Relaxed structures from a DFT study of the etch step (*O)2Si(OH)2 + HF(g) + H2O(g) → (*O)SiF(OH)2 + *OH + H2O(g) (HF breaking the Si-O back bond, with H2O as the proton's relay) on α-quartz SiO2(0001) with 9.7 geminal silanols per nm²

They can include metastable forms and reference structures, such as a clean host or a free molecule. Learned potentials proposed many of the starting structures, and made any amorphous part.

A slab (FH31O85Si35), relaxed in r2SCAN+rVV10 with the first 56 atoms held:
152
Lattice="12.8783 0 0 -6.4392 11.153 0 0 0 25" pbc="T T F"
O 4.898 0.035 6
H 0.004 0.703 6.009
O 0.299 1.628 6
H 8.283 2.296 6.009
O 8.578 3.221 6
H 3.683 3.89 6.009
O 3.978 4.815 6
H -0.916 5.483 6.009
O -0.621 6.408 6
H 7.363 7.076 6.009
O 7.658 8.001 6
H 2.764 8.669 6.009
O 3.058 9.595 6
H -1.836 10.263 6.009
H 6.634 0.006 6.192
H 2.035 1.599 6.192
H 10.314 3.192 6.192
H 5.714 4.786 6.192
H 1.115 6.379 6.192
H -3.484 7.972 6.192
H 4.794 9.565 6.192
O 7.541 0.274 6.441
O 2.942 1.867 6.441
O -1.658 3.46 6.441
O 6.621 5.053 6.441
O 2.022 6.647 6.441
O -2.578 8.24 6.441
O 5.701 9.833 6.441
Si 4.106 0.968 7.098
Si -0.493 2.562 7.098
Si 7.786 4.155 7.098
Si 3.187 5.748 7.098
Si -1.413 7.341 7.098
Si 6.866 8.935 7.098
Si 2.267 10.528 7.098
O 9.677 0.513 7.697
O 5.077 2.107 7.697
O 0.478 3.7 7.697
O 8.757 5.293 7.697
O 4.157 6.887 7.697
O -0.442 8.48 7.697
O -5.042 10.073 7.697
O -0.869 1.538 8.291
O 7.41 3.131 8.291
O 2.81 4.724 8.291
O -1.789 6.317 8.291
O 6.49 7.911 8.291
O 1.891 9.504 8.291
O -2.709 11.097 8.291
Si 10.744 0.739 8.89
Si 6.144 2.333 8.89
Si 1.545 3.926 8.89
Si -3.054 5.519 8.89
Si 5.225 7.113 8.89
Si 0.625 8.706 8.89
Si -3.974 10.299 8.89
O 6.604 0.911 9.491
O 2.023 2.516 9.505
O 10.291 4.096 9.482
O 5.701 5.694 9.485
O 1.089 7.285 9.484
O -3.488 8.886 9.493
O 4.799 10.469 9.459
O 10.071 1.567 10.099
O 5.463 3.166 10.093
O 0.858 4.771 10.092
O 9.161 6.361 10.101
O 4.527 7.941 10.083
O -0.054 9.537 10.098
O -4.66 11.138 10.088
Si 1.744 1.472 10.709
Si 10.025 3.064 10.696
Si 5.423 4.66 10.694
Si 0.827 6.263 10.708
Si -3.759 7.856 10.707
Si 4.484 9.441 10.663
Si -0.111 11.031 10.703
O 3.017 9.686 11.282
O 4.871 0.066 11.376
O 0.285 1.685 11.371
O 8.564 3.256 11.358
O 3.971 4.864 11.368
O -0.602 6.5 11.428
O 7.656 8.071 11.362
O 7.459 0.123 11.834
O 2.875 1.681 11.846
O -1.714 3.311 11.817
O 6.565 4.889 11.815
O 1.987 6.505 11.808
O -2.629 8.095 11.844
O 5.595 9.652 11.815
Si 2.343 10.588 12.44
Si 4.162 0.973 12.512
Si -0.418 2.624 12.485
Si 7.855 4.189 12.472
Si 3.275 5.813 12.478
Si -1.33 7.43 12.538
Si 6.914 8.999 12.458
O -4.945 10.146 12.946
O 9.851 0.53 12.95
O 5.235 2.051 13.042
O 0.658 3.71 12.995
O 8.936 5.276 12.973
O 4.359 6.895 12.978
O -0.293 8.527 13.102
O 1.962 9.697 13.723
O 3.697 0.107 13.801
O -0.881 1.792 13.79
O 7.404 3.356 13.779
O 2.821 4.989 13.789
O -1.823 6.577 13.824
O 6.515 8.155 13.78
Si 10.746 0.879 14.257
Si 6.172 2.445 14.304
Si 1.58 4.077 14.281
Si -3.043 5.619 14.274
Si 5.271 7.243 14.272
Si 0.731 8.839 14.33
Si -4.075 10.477 14.269
H -3.944 8.257 14.921
O 6.942 1.224 15.029
O 2.334 2.84 14.994
O -2.284 4.382 14.984
O 6.025 5.985 14.964
O 1.468 7.551 14.976
O 5.048 10.782 14.968
O -3.617 9.159 15.091
O 1.498 0.317 15.235
H 1.912 1.972 15.176
H 10.19 3.507 15.165
H 5.611 5.12 15.164
H 1.037 6.702 15.198
H 4.645 9.915 15.168
H 0.549 0.107 15.297
H 6.586 0.336 15.253
H 8.863 1.575 15.268
O 9.819 1.772 15.264
H 4.304 3.182 15.299
O 5.261 3.368 15.303
H -0.3 4.772 15.285
O 0.653 4.967 15.293
H 7.907 6.234 15.251
O 8.86 6.456 15.299
H 3.402 7.914 15.302
O 4.355 8.123 15.299
O -0.018 9.77 15.429
H -0.232 9.353 16.298
H -3.243 8.712 16.795
H -3.236 7.268 17.273
O -2.976 8.155 17.553
H -1.556 8.317 17.634
F -0.575 8.503 17.612

A slab (FH31O85Si35), relaxed in r2SCAN+rVV10 with the first 56 atoms held:
152
Lattice="12.8783 0 0 -6.4392 11.153 0 0 0 25" pbc="T T F"
O 4.898 0.035 6
H 0.004 0.703 6.009
O 0.299 1.628 6
H 8.283 2.296 6.009
O 8.578 3.221 6
H 3.683 3.89 6.009
O 3.978 4.815 6
H -0.916 5.483 6.009
O -0.621 6.408 6
H 7.363 7.076 6.009
O 7.658 8.001 6
H 2.764 8.669 6.009
O 3.058 9.595 6
H -1.836 10.263 6.009
H 6.634 0.006 6.192
H 2.035 1.599 6.192
H 10.314 3.192 6.192
H 5.714 4.786 6.192
H 1.115 6.379 6.192
H -3.484 7.972 6.192
H 4.794 9.565 6.192
O 7.541 0.274 6.441
O 2.942 1.867 6.441
O -1.658 3.46 6.441
O 6.621 5.053 6.441
O 2.022 6.647 6.441
O -2.578 8.24 6.441
O 5.701 9.833 6.441
Si 4.106 0.968 7.098
Si -0.493 2.562 7.098
Si 7.786 4.155 7.098
Si 3.187 5.748 7.098
Si -1.413 7.341 7.098
Si 6.866 8.935 7.098
Si 2.267 10.528 7.098
O 9.677 0.513 7.697
O 5.077 2.107 7.697
O 0.478 3.7 7.697
O 8.757 5.293 7.697
O 4.157 6.887 7.697
O -0.442 8.48 7.697
O -5.042 10.073 7.697
O -0.869 1.538 8.291
O 7.41 3.131 8.291
O 2.81 4.724 8.291
O -1.789 6.317 8.291
O 6.49 7.911 8.291
O 1.891 9.504 8.291
O -2.709 11.097 8.291
Si 10.744 0.739 8.89
Si 6.144 2.333 8.89
Si 1.545 3.926 8.89
Si -3.054 5.519 8.89
Si 5.225 7.113 8.89
Si 0.625 8.706 8.89
Si -3.974 10.299 8.89
O 6.638 0.909 9.459
O 2.005 2.504 9.493
O 10.302 4.11 9.509
O 5.691 5.689 9.481
O 1.096 7.285 9.482
O -3.502 8.879 9.48
O 4.786 10.479 9.494
O 10.059 1.578 10.088
O 5.47 3.159 10.099
O 0.864 4.759 10.094
O 9.135 6.365 10.09
O 4.561 7.954 10.1
O -0.067 9.535 10.086
O -4.653 11.13 10.099
Si 1.731 1.47 10.705
Si 10.023 3.065 10.711
Si 5.422 4.657 10.695
Si 0.823 6.254 10.694
Si -3.772 7.858 10.702
Si 4.517 9.448 10.709
Si -0.11 11.036 10.665
O 4.864 0.123 11.289
O 0.275 1.657 11.379
O 8.566 3.276 11.377
O 3.961 4.849 11.355
O -0.627 6.457 11.375
O 7.674 8.103 11.408
O 3.054 9.656 11.367
O 7.446 0.099 11.811
O 2.863 1.712 11.835
O 6.563 4.903 11.815
O 1.969 6.491 11.808
O -2.619 8.094 11.81
O 5.647 9.692 11.844
O -1.724 3.271 11.85
Si 4.186 1.025 12.446
Si -0.435 2.563 12.516
Si 7.858 4.219 12.485
Si 3.26 5.792 12.466
Si -1.33 7.405 12.481
Si 6.953 9.028 12.526
Si 2.314 10.585 12.464
O 9.785 0.566 12.959
O 5.253 2.121 12.956
O 0.635 3.644 13.044
O 8.932 5.308 12.994
O 4.348 6.873 12.959
O -0.256 8.494 12.985
O -4.889 10.126 13.088
O 3.802 0.134 13.729
O -0.901 1.696 13.804
O 7.396 3.393 13.795
O 2.8 4.968 13.775
O -1.787 6.584 13.795
O 6.477 8.166 13.809
O 1.897 9.754 13.785
Si 10.654 0.902 14.279
Si 6.142 2.483 14.264
Si 1.573 4.054 14.301
Si -3.033 5.676 14.285
Si 5.232 7.245 14.266
Si 0.654 8.845 14.28
Si -3.886 10.449 14.329
O 6.887 1.237 14.983
O 2.348 2.843 15.035
O -2.287 4.436 15.006
O 5.959 6.006 15.006
O 1.403 7.593 14.98
O -3.177 9.17 15.018
H 4.423 9.827 15.045
H 6.485 0.367 15.173
H 2.001 1.94 15.223
O 9.78 1.898 15.247
H 10.175 3.563 15.168
H 5.554 5.132 15.175
H 0.998 6.722 15.173
H 3.316 7.912 15.233
O 4.264 8.146 15.232
H -3.598 8.304 15.196
O 4.674 10.774 15.15
H 8.826 1.699 15.278
H 4.253 3.179 15.263
O 5.21 3.376 15.265
H -0.306 4.799 15.269
O 0.651 4.974 15.294
H 7.964 6.38 15.288
O 8.918 6.573 15.29
H -1.214 9.529 15.306
O -0.262 9.736 15.3
O 1.793 0.263 15.387
H -4.899 11.09 16.284
H 4.857 10.946 16.845
F -5.365 10.653 17.742
H 6.533 10.801 17.824
O 5.105 10.984 17.797
H 11.222 0.673 18.13

A slab (FH31O85Si35), relaxed in r2SCAN+rVV10 with the first 56 atoms held:
152
Lattice="12.8783 0 0 -6.4392 11.153 0 0 0 25" pbc="T T F"
O 4.898 0.035 6
H 0.004 0.703 6.009
O 0.299 1.628 6
H 8.283 2.296 6.009
O 8.578 3.221 6
H 3.683 3.89 6.009
O 3.978 4.815 6
H -0.916 5.483 6.009
O -0.621 6.408 6
H 7.363 7.076 6.009
O 7.658 8.001 6
H 2.764 8.669 6.009
O 3.058 9.595 6
H -1.836 10.263 6.009
H 6.634 0.006 6.192
H 2.035 1.599 6.192
H 10.314 3.192 6.192
H 5.714 4.786 6.192
H 1.115 6.379 6.192
H -3.484 7.972 6.192
H 4.794 9.565 6.192
O 7.541 0.274 6.441
O 2.942 1.867 6.441
O -1.658 3.46 6.441
O 6.621 5.053 6.441
O 2.022 6.647 6.441
O -2.578 8.24 6.441
O 5.701 9.833 6.441
Si 4.106 0.968 7.098
Si -0.493 2.562 7.098
Si 7.786 4.155 7.098
Si 3.187 5.748 7.098
Si -1.413 7.341 7.098
Si 6.866 8.935 7.098
Si 2.267 10.528 7.098
O 9.677 0.513 7.697
O 5.077 2.107 7.697
O 0.478 3.7 7.697
O 8.757 5.293 7.697
O 4.157 6.887 7.697
O -0.442 8.48 7.697
O -5.042 10.073 7.697
O -0.869 1.538 8.291
O 7.41 3.131 8.291
O 2.81 4.724 8.291
O -1.789 6.317 8.291
O 6.49 7.911 8.291
O 1.891 9.504 8.291
O -2.709 11.097 8.291
Si 10.744 0.739 8.89
Si 6.144 2.333 8.89
Si 1.545 3.926 8.89
Si -3.054 5.519 8.89
Si 5.225 7.113 8.89
Si 0.625 8.706 8.89
Si -3.974 10.299 8.89
O 6.603 0.91 9.489
O 2.023 2.516 9.505
O 10.291 4.096 9.482
O 5.701 5.694 9.485
O 1.088 7.285 9.484
O -3.487 8.886 9.492
O 4.798 10.469 9.459
O 10.072 1.567 10.099
O 5.464 3.166 10.094
O 0.858 4.77 10.092
O 9.161 6.362 10.101
O 4.527 7.941 10.084
O -0.053 9.537 10.099
O -4.66 11.137 10.088
Si 1.744 1.472 10.709
Si 10.026 3.064 10.697
Si 5.422 4.66 10.694
Si 0.827 6.263 10.708
Si -3.758 7.856 10.708
Si 4.484 9.441 10.664
Si -0.111 11.031 10.703
O 3.018 9.685 11.284
O 4.872 0.064 11.376
O 0.287 1.686 11.373
O 8.565 3.256 11.358
O 3.97 4.864 11.367
O -0.602 6.497 11.427
O 7.657 8.072 11.362
O 7.46 0.125 11.831
O 2.876 1.68 11.846
O -1.713 3.313 11.817
O 6.565 4.889 11.815
O 1.988 6.506 11.806
O -2.628 8.095 11.844
O 5.596 9.652 11.814
Si 2.344 10.591 12.44
Si 4.162 0.971 12.513
Si -0.417 2.626 12.486
Si 7.855 4.188 12.472
Si 3.275 5.815 12.477
Si -1.329 7.429 12.537
Si 6.915 9 12.459
O 9.853 0.533 12.947
O -4.944 10.146 12.947
O 5.234 2.051 13.042
O 0.659 3.712 12.998
O 8.935 5.276 12.973
O 4.361 6.896 12.976
O -0.289 8.524 13.1
O 1.96 9.706 13.726
O 3.696 0.106 13.802
O -0.881 1.795 13.792
O 7.403 3.355 13.778
O 2.822 4.992 13.789
O -1.824 6.578 13.824
O 6.516 8.155 13.78
Si 10.745 0.881 14.256
Si 6.17 2.445 14.304
Si 1.581 4.08 14.283
Si -3.041 5.617 14.273
Si 5.271 7.245 14.272
Si 0.734 8.84 14.328
Si -4.078 10.482 14.273
H -3.932 8.265 14.922
O 6.941 1.225 15.03
O 2.338 2.844 14.995
O -2.284 4.379 14.982
O 6.025 5.987 14.965
O 1.478 7.552 14.965
O 5.047 10.783 14.967
O -3.637 9.173 15.115
O 1.495 0.333 15.228
H 1.916 1.976 15.175
H 10.19 3.505 15.164
H 5.611 5.122 15.166
H 7.905 6.234 15.244
H 1.044 6.708 15.204
H 4.644 9.916 15.167
H 0.546 0.123 15.291
H 6.582 0.341 15.26
H 8.861 1.573 15.268
O 9.817 1.772 15.264
H 4.302 3.184 15.296
O 5.259 3.368 15.302
H -0.295 4.775 15.293
O 0.657 4.97 15.297
O 8.859 6.451 15.3
H 3.4 7.915 15.298
O 4.353 8.124 15.296
O -0.016 9.763 15.432
H -0.277 9.312 16.27
H -3.32 8.697 16.876
H -3.321 7.217 17.197
F -0.635 8.343 17.508
O -3.046 8.067 17.568
H -1.62 8.193 17.579

A slab (FH31O85Si35), relaxed in r2SCAN+rVV10 with the first 56 atoms held:
152
Lattice="12.8783 0 0 -6.4392 11.153 0 0 0 25" pbc="T T F"
O 4.898 0.035 6
H 0.004 0.703 6.009
O 0.299 1.628 6
H 8.283 2.296 6.009
O 8.578 3.221 6
H 3.683 3.89 6.009
O 3.978 4.815 6
H -0.916 5.483 6.009
O -0.621 6.408 6
H 7.363 7.076 6.009
O 7.658 8.001 6
H 2.764 8.669 6.009
O 3.058 9.595 6
H -1.836 10.263 6.009
H 6.634 0.006 6.192
H 2.035 1.599 6.192
H 10.314 3.192 6.192
H 5.714 4.786 6.192
H 1.115 6.379 6.192
H -3.484 7.972 6.192
H 4.794 9.565 6.192
O 7.541 0.274 6.441
O 2.942 1.867 6.441
O -1.658 3.46 6.441
O 6.621 5.053 6.441
O 2.022 6.647 6.441
O -2.578 8.24 6.441
O 5.701 9.833 6.441
Si 4.106 0.968 7.098
Si -0.493 2.562 7.098
Si 7.786 4.155 7.098
Si 3.187 5.748 7.098
Si -1.413 7.341 7.098
Si 6.866 8.935 7.098
Si 2.267 10.528 7.098
O 9.677 0.513 7.697
O 5.077 2.107 7.697
O 0.478 3.7 7.697
O 8.757 5.293 7.697
O 4.157 6.887 7.697
O -0.442 8.48 7.697
O -5.042 10.073 7.697
O -0.869 1.538 8.291
O 7.41 3.131 8.291
O 2.81 4.724 8.291
O -1.789 6.317 8.291
O 6.49 7.911 8.291
O 1.891 9.504 8.291
O -2.709 11.097 8.291
Si 10.744 0.739 8.89
Si 6.144 2.333 8.89
Si 1.545 3.926 8.89
Si -3.054 5.519 8.89
Si 5.225 7.113 8.89
Si 0.625 8.706 8.89
Si -3.974 10.299 8.89
O 6.613 0.914 9.492
O 2.023 2.513 9.495
O 10.292 4.096 9.482
O 5.695 5.692 9.481
O 1.096 7.288 9.488
O -3.494 8.884 9.49
O 4.793 10.469 9.465
O 10.063 1.567 10.096
O 5.465 3.166 10.095
O 0.858 4.77 10.092
O 9.156 6.359 10.099
O 4.532 7.94 10.087
O -0.052 9.541 10.097
O -4.654 11.137 10.091
Si 1.749 1.474 10.704
Si 10.017 3.063 10.694
Si 5.424 4.661 10.695
Si 0.826 6.262 10.708
Si -3.761 7.853 10.707
Si 4.488 9.44 10.67
Si -0.101 11.034 10.705
O 3.025 9.671 11.302
O 4.883 0.08 11.377
O 0.29 1.683 11.366
O 8.559 3.265 11.359
O 3.974 4.862 11.375
O -0.607 6.502 11.414
O 7.655 8.064 11.367
O 7.472 0.118 11.836
O 2.886 1.702 11.832
O -1.723 3.298 11.817
O 6.568 4.904 11.81
O 1.979 6.491 11.819
O -2.628 8.095 11.836
O 5.606 9.656 11.815
Si 4.173 0.999 12.504
Si -0.421 2.619 12.475
Si 7.862 4.213 12.47
Si 3.269 5.801 12.487
Si -1.333 7.427 12.532
Si 6.919 8.995 12.464
Si 2.349 10.578 12.455
O 9.868 0.511 12.965
O 5.247 2.077 13.035
O 0.647 3.718 12.975
O 8.945 5.297 12.966
O 4.34 6.891 12.997
O -4.938 10.142 12.953
O -0.294 8.525 13.088
O 1.954 9.697 13.744
O 3.697 0.15 13.794
O -0.86 1.784 13.789
O 7.408 3.391 13.783
O 2.814 4.966 13.796
O -1.8 6.562 13.814
O 6.502 8.16 13.785
Si -3.996 10.392 14.245
Si 10.767 0.872 14.264
Si 6.186 2.465 14.299
Si 1.557 4.067 14.27
Si -3.041 5.638 14.278
Si 5.26 7.25 14.282
Si 0.703 8.854 14.33
O -3.362 9.108 14.948
O 6.97 1.25 15.016
O 2.282 2.805 14.982
O -2.284 4.383 14.968
O 6.001 5.998 14.99
O 1.41 7.568 15.014
O 5.084 10.78 14.979
H 1.858 1.94 15.129
H -3.766 8.239 15.135
H 6.617 0.352 15.216
H 10.181 3.52 15.168
H 5.595 5.127 15.175
H 0.992 6.699 15.174
H 4.675 9.911 15.168
O 1.532 0.133 15.31
H 8.878 1.569 15.26
O 9.837 1.754 15.277
H 4.316 3.166 15.308
O 5.266 3.372 15.307
H -0.322 4.772 15.265
O 0.634 4.957 15.285
H 7.927 6.272 15.266
O 8.879 6.482 15.298
H 3.393 7.946 15.302
O 4.346 8.147 15.301
H -5.868 11.109 15.264
O -0.025 9.841 15.39
H -0.637 9.531 16.092
H 2.494 0.049 16.873
F -1.578 9.288 17.424
H -2.25 9.992 17.432
O 3.272 0.043 17.46
H 2.983 0.346 18.324

A slab (FH29O84Si35), relaxed in r2SCAN+rVV10 with the first 56 atoms held:
149
Lattice="12.8783 0 0 -6.4392 11.153 0 0 0 25" pbc="T T F"
O 4.898 0.035 6
H 0.004 0.703 6.009
O 0.299 1.628 6
H 8.283 2.296 6.009
O 8.578 3.221 6
H 3.683 3.89 6.009
O 3.978 4.815 6
H -0.916 5.483 6.009
O -0.621 6.408 6
H 7.363 7.076 6.009
O 7.658 8.001 6
H 2.764 8.669 6.009
O 3.058 9.595 6
H -1.836 10.263 6.009
H 6.634 0.006 6.192
H 2.035 1.599 6.192
H 10.314 3.192 6.192
H 5.714 4.786 6.192
H 1.115 6.379 6.192
H -3.484 7.972 6.192
H 4.794 9.565 6.192
O 7.541 0.274 6.441
O 2.942 1.867 6.441
O -1.658 3.46 6.441
O 6.621 5.053 6.441
O 2.022 6.647 6.441
O -2.578 8.24 6.441
O 5.701 9.833 6.441
Si 4.106 0.968 7.098
Si -0.493 2.562 7.098
Si 7.786 4.155 7.098
Si 3.187 5.748 7.098
Si -1.413 7.341 7.098
Si 6.866 8.935 7.098
Si 2.267 10.528 7.098
O 9.677 0.513 7.697
O 5.077 2.107 7.697
O 0.478 3.7 7.697
O 8.757 5.293 7.697
O 4.157 6.887 7.697
O -0.442 8.48 7.697
O -5.042 10.073 7.697
O -0.869 1.538 8.291
O 7.41 3.131 8.291
O 2.81 4.724 8.291
O -1.789 6.317 8.291
O 6.49 7.911 8.291
O 1.891 9.504 8.291
O -2.709 11.097 8.291
Si 10.744 0.739 8.89
Si 6.144 2.333 8.89
Si 1.545 3.926 8.89
Si -3.054 5.519 8.89
Si 5.225 7.113 8.89
Si 0.625 8.706 8.89
Si -3.974 10.299 8.89
O 6.634 0.91 9.467
O 2.04 2.523 9.519
O 10.298 4.104 9.491
O 5.701 5.697 9.494
O 1.114 7.291 9.481
O -3.496 8.883 9.491
O 4.78 10.468 9.472
O 10.06 1.578 10.09
O 5.475 3.16 10.104
O 0.85 4.77 10.083
O 9.146 6.364 10.099
O 4.491 7.935 10.065
O -0.057 9.54 10.094
O -4.648 11.139 10.093
Si 1.74 1.474 10.715
Si 10.017 3.07 10.702
Si 5.421 4.659 10.701
Si 0.829 6.261 10.692
Si -3.78 7.858 10.708
Si 4.429 9.429 10.66
Si -0.103 11.041 10.681
O 4.868 0.122 11.308
O 0.269 1.697 11.337
O 2.958 9.686 11.269
O 8.563 3.297 11.366
O 3.959 4.846 11.359
O -0.621 6.515 11.358
O 7.652 8.11 11.384
O 7.429 0.134 11.846
O -1.731 3.3 11.834
O 6.551 4.896 11.831
O 1.965 6.473 11.823
O -2.646 8.103 11.843
O 5.506 9.605 11.837
O 2.851 1.653 11.886
Si 2.324 10.605 12.442
Si 4.161 0.943 12.501
Si -0.43 2.602 12.479
Si 7.846 4.205 12.497
Si 3.259 5.778 12.484
Si -1.328 7.427 12.489
Si 6.852 9.009 12.475
O 9.834 0.55 12.93
H -4.19 10.257 12.869
O 0.636 3.699 12.988
O 8.893 5.303 13.042
O 4.337 6.857 12.991
O -0.286 8.528 13.04
O -5.151 10.274 12.963
O 5.174 2.002 13.152
O -2.722 11.024 13.645
O 1.95 9.725 13.744
O -0.861 1.747 13.778
O 7.385 3.325 13.765
O 2.814 4.925 13.784
O -1.764 6.547 13.771
O 6.477 8.146 13.785
Si 10.743 0.861 14.247
Si 1.554 4.045 14.278
Si -3.04 5.702 14.297
Si 5.25 7.222 14.285
Si 0.731 8.813 14.277
Si 6.181 2.425 14.352
O 1.476 7.509 14.878
O 4.977 10.729 14.935
O 6.991 1.207 15.043
O 2.276 2.786 14.997
O 6.031 5.986 14.977
H -5.401 10.949 14.97
O -2.345 4.461 15.065
H 1.041 6.664 15.113
H 4.552 9.876 15.139
O 9.841 1.802 15.238
H 10.151 3.566 15.181
H 5.633 5.126 15.216
Si -3.174 10.776 15.19
H 6.604 0.355 15.32
H 8.89 1.588 15.276
H 1.807 1.994 15.31
H -0.316 4.777 15.288
O 0.642 4.951 15.292
H 8.026 6.549 15.29
O 8.983 6.715 15.258
H 3.355 7.862 15.273
O 4.305 8.075 15.308
O 5.317 3.361 15.377
O -0.051 9.685 15.411
O 1.764 0.126 15.523
H 4.376 3.139 15.456
H -3.33 8.448 15.486
O -2.802 9.264 15.602
H -0.935 9.367 15.669
F 4.206 0.546 16.067

A slab (FH29O84Si35), relaxed in r2SCAN+rVV10 with the first 56 atoms held:
149
Lattice="12.8783 0 0 -6.4392 11.153 0 0 0 25" pbc="T T F"
O 4.898 0.035 6
H 0.004 0.703 6.009
O 0.299 1.628 6
H 8.283 2.296 6.009
O 8.578 3.221 6
H 3.683 3.89 6.009
O 3.978 4.815 6
H -0.916 5.483 6.009
O -0.621 6.408 6
H 7.363 7.076 6.009
O 7.658 8.001 6
H 2.764 8.669 6.009
O 3.058 9.595 6
H -1.836 10.263 6.009
H 6.634 0.006 6.192
H 2.035 1.599 6.192
H 10.314 3.192 6.192
H 5.714 4.786 6.192
H 1.115 6.379 6.192
H -3.484 7.972 6.192
H 4.794 9.565 6.192
O 7.541 0.274 6.441
O 2.942 1.867 6.441
O -1.658 3.46 6.441
O 6.621 5.053 6.441
O 2.022 6.647 6.441
O -2.578 8.24 6.441
O 5.701 9.833 6.441
Si 4.106 0.968 7.098
Si -0.493 2.562 7.098
Si 7.786 4.155 7.098
Si 3.187 5.748 7.098
Si -1.413 7.341 7.098
Si 6.866 8.935 7.098
Si 2.267 10.528 7.098
O 9.677 0.513 7.697
O 5.077 2.107 7.697
O 0.478 3.7 7.697
O 8.757 5.293 7.697
O 4.157 6.887 7.697
O -0.442 8.48 7.697
O -5.042 10.073 7.697
O -0.869 1.538 8.291
O 7.41 3.131 8.291
O 2.81 4.724 8.291
O -1.789 6.317 8.291
O 6.49 7.911 8.291
O 1.891 9.504 8.291
O -2.709 11.097 8.291
Si 10.744 0.739 8.89
Si 6.144 2.333 8.89
Si 1.545 3.926 8.89
Si -3.054 5.519 8.89
Si 5.225 7.113 8.89
Si 0.625 8.706 8.89
Si -3.974 10.299 8.89
O 6.614 0.914 9.495
O 2.033 2.523 9.515
O 10.298 4.101 9.486
O 5.704 5.697 9.485
O 1.092 7.288 9.495
O -3.497 8.885 9.487
O 4.79 10.468 9.467
O 10.067 1.57 10.095
O 5.472 3.169 10.094
O 0.869 4.768 10.097
O 9.143 6.373 10.093
O 4.49 7.929 10.065
O -0.051 9.541 10.096
O -4.65 11.148 10.084
Si 1.781 1.476 10.714
Si 10.028 3.065 10.695
Si 5.441 4.663 10.697
Si 0.854 6.26 10.719
Si -3.739 7.867 10.72
Si 4.443 9.423 10.652
Si -0.11 11.032 10.704
O 2.973 9.684 11.257
O 4.87 0.071 11.364
O 0.322 1.648 11.411
O 8.58 3.27 11.372
O 3.995 4.851 11.386
O -0.56 6.472 11.462
O 7.726 8.15 11.453
O -1.695 3.294 11.803
O 6.593 4.916 11.8
O 2.022 6.496 11.812
O -2.555 8.087 11.788
O 5.527 9.588 11.822
O 7.442 0.116 11.857
O 2.892 1.673 11.871
Si 2.339 10.584 12.44
Si 4.189 0.966 12.526
Si -0.412 2.619 12.489
Si 7.879 4.225 12.475
Si 3.298 5.795 12.497
Si -1.311 7.414 12.545
Si 6.891 9.056 12.501
H 0.74 0.048 12.712
O 9.857 0.523 12.936
O -5.19 10.41 12.927
O 5.262 2.07 13.02
O 0.657 3.708 12.998
O 8.961 5.306 12.98
O 4.375 6.874 13.013
O -0.286 8.524 13.119
O 1.993 9.685 13.735
O 3.807 0.095 13.819
O -0.848 1.735 13.77
O 7.414 3.401 13.78
O 2.83 4.952 13.796
O -1.791 6.567 13.835
O 6.513 8.192 13.81
Si 10.758 0.844 14.25
Si 6.197 2.464 14.285
Si 1.583 4.05 14.286
Si -3.007 5.607 14.292
Si 5.296 7.25 14.296
Si 0.756 8.829 14.321
O -3.591 8.926 14.524
O -2.211 4.337 14.909
O 5.043 10.732 14.936
O 7.004 1.256 14.994
O 2.321 2.786 14.978
O 6.06 5.994 14.981
O 1.464 7.536 14.984
Si -3.457 10.46 14.954
H 10.246 3.486 15.148
H -3.792 8.16 15.089
H 6.668 0.361 15.21
H 8.886 1.583 15.245
H 5.64 5.136 15.184
H 1.038 6.675 15.168
H 4.629 9.874 15.154
H -5.635 10.988 15.212
O 9.849 1.752 15.258
H 1.89 1.956 15.255
H 4.324 3.162 15.3
O 5.277 3.354 15.306
H -0.293 4.748 15.278
O 0.663 4.937 15.305
H 7.972 6.205 15.322
H 3.409 7.879 15.322
O 4.357 8.1 15.33
O 8.931 6.375 15.384
O 0.063 9.814 15.423
O 1.681 0.121 15.507
H -0.813 9.66 15.798
F -2.469 10.516 16.221
